Relaxed structures: MgSc2Ge2

One point defect at a time was put into MgSc2Ge2: Mg vacancy; Ge vacancy; C interstitial. The perfect cell has 30 atoms. Its lattice was held, and the atoms relaxed.

A neutral Mg vacancy in MgSc2Ge2 (P4/mbm), 30-atom cell, relaxed in r2SCAN:
{"group": "P4/m", "cell": {"a": 6.97, "c": 11.915}, "sites": [["Ge", "4j", 0.1209, 0.3702, 0], ["Ge", "8l", 0.1248, 0.3733, 0.332], ["Mg", "1c", 0.5, 0.5, 0], ["Mg", "2g", 0, 0, 0.3385], ["Mg", "2h", 0.5, 0.5, 0.3295], ["Sc", "4k", 0.1786, 0.6743, 0.5], ["Sc", "8l", 0.1751, 0.6803, 0.163]]}

A neutral Mg vacancy in MgSc2Ge2 (P4/mbm), 30-atom cell, relaxed in PBEsol:
{"group": "P4/m", "cell": {"a": 6.932, "c": 11.77}, "sites": [["Ge", "4j", 0.1199, 0.3671, 0], ["Ge", "8l", 0.1254, 0.3726, 0.3321], ["Mg", "1c", 0.5, 0.5, 0], ["Mg", "2g", 0, 0, 0.3393], ["Mg", "2h", 0.5, 0.5, 0.3299], ["Sc", "4k", 0.1776, 0.6729, 0.5], ["Sc", "8l", 0.1742, 0.6789, 0.1636]]}

A neutral Ge vacancy in MgSc2Ge2 (P4/mbm), 30-atom cell, relaxed in r2SCAN:
{"group": "Amm2", "cell": {"a": 11.915, "b": 9.856, "c": 9.856}, "sites": [["Ge", "2a", 0, 0, 0.1083], ["Ge", "4c", 0.3285, 0, 0.8746], ["Ge", "4c", 0.3335, 0, 0.1268], ["Ge", "4d", 0, 0.1256, 0.5028], ["Ge", "8f", 0.3333, 0.1255, 0.5005], ["Mg", "4d", 0, 0.2473, 0.2494], ["Mg", "8f", 0.3347, 0.2498, 0.751], ["Sc", "2b", 0.5, 0, 0.3236], ["Sc", "2b", 0.5, 0, 0.6788], ["Sc", "4c", 0.1646, 0, 0.3222], ["Sc", "4c", 0.1692, 0, 0.6701], ["Sc", "4e", 0.5, 0.1762, 0.0006], ["Sc", "8f", 0.1683, 0.1769, 0.004]]}

A neutral Ge vacancy in MgSc2Ge2 (P4/mbm), 30-atom cell, relaxed in PBEsol:
{"group": "Amm2", "cell": {"a": 11.77, "b": 9.804, "c": 9.804}, "sites": [["Ge", "2a", 0, 0, 0.1082], ["Ge", "4c", 0.3288, 0, 0.874], ["Ge", "4c", 0.3337, 0, 0.1272], ["Ge", "4d", 0, 0.1262, 0.5026], ["Ge", "8f", 0.3335, 0.126, 0.5004], ["Mg", "4d", 0, 0.2488, 0.2502], ["Mg", "8f", 0.3348, 0.2498, 0.7509], ["Sc", "2b", 0.5, 0, 0.3245], ["Sc", "2b", 0.5, 0, 0.6778], ["Sc", "4c", 0.1646, 0, 0.3229], ["Sc", "4c", 0.1692, 0, 0.6696], ["Sc", "4e", 0.5, 0.1752, 0.0004], ["Sc", "8f", 0.1685, 0.1761, 0.0041]]}

A neutral C interstitial in MgSc2Ge2 (P4/mbm), 30-atom cell, relaxed in r2SCAN:
{"group": "P4/m", "cell": {"a": 6.97, "c": 11.915}, "sites": [["C", "1a", 0, 0, 0], ["Ge", "4k", 0.1251, 0.3753, 0.5], ["Ge", "8l", 0.1292, 0.3807, 0.17], ["Mg", "1b", 0, 0, 0.5], ["Mg", "1d", 0.5, 0.5, 0.5], ["Mg", "2g", 0, 0, 0.1829], ["Mg", "2h", 0.5, 0.5, 0.1648], ["Sc", "4j", 0.1512, 0.7129, 0], ["Sc", "8l", 0.1789, 0.676, 0.3347]]}

A neutral C interstitial in MgSc2Ge2 (P4/mbm), 30-atom cell, relaxed in PBEsol:
{"group": "P4/m", "cell": {"a": 6.932, "c": 11.77}, "sites": [["C", "1a", 0, 0, 0], ["Ge", "4k", 0.1257, 0.3746, 0.5], ["Ge", "8l", 0.1295, 0.3796, 0.1697], ["Mg", "1b", 0, 0, 0.5], ["Mg", "1d", 0.5, 0.5, 0.5], ["Mg", "2g", 0, 0, 0.1849], ["Mg", "2h", 0.5, 0.5, 0.163], ["Sc", "4j", 0.1501, 0.7116, 0], ["Sc", "8l", 0.1784, 0.6746, 0.3347]]}
